Relaxed surfaces of ScTe (P63/mmc)

Miller indices refer to the conventional cell with roughly a = 4.2 Å, c = 6.9 Å. A slab's termination, or an adsorbate's site, needn't be the most stable one. Unless it was free, the lattice is the bulk crystal's, which may come from another functional.

A (10-10) slab with CH3 added as an adsorbate (CH3Sc8Te8), relaxed in RPBE with the first 8 atoms held:
20
Lattice="4.183 7.0126 0 -4.183 7.0126 0 0 0 20.9376" pbc="T T F"
Te 0 5.259 6.12
Te 0 12.272 6.12
Sc -2.091 3.707 7.578
Sc 2.091 3.707 7.578
Sc -2.091 6.812 7.578
Sc 2.091 6.812 7.578
Te 0 1.753 8.404
Te 0 8.766 8.404
Te -2.014 5.256 9.995
Te 2.01 5.256 9.995
Sc -0.002 3.248 10.888
Sc -0.002 7.264 10.881
Sc -0.002 13.993 11.038
Sc -0.003 10.694 11.248
Te -2.089 8.767 12.308
Te 2.084 8.769 12.307
C -0.004 12.285 12.96
H -0.03 13.34 13.31
H -0.886 11.84 13.457
H 0.892 11.876 13.462
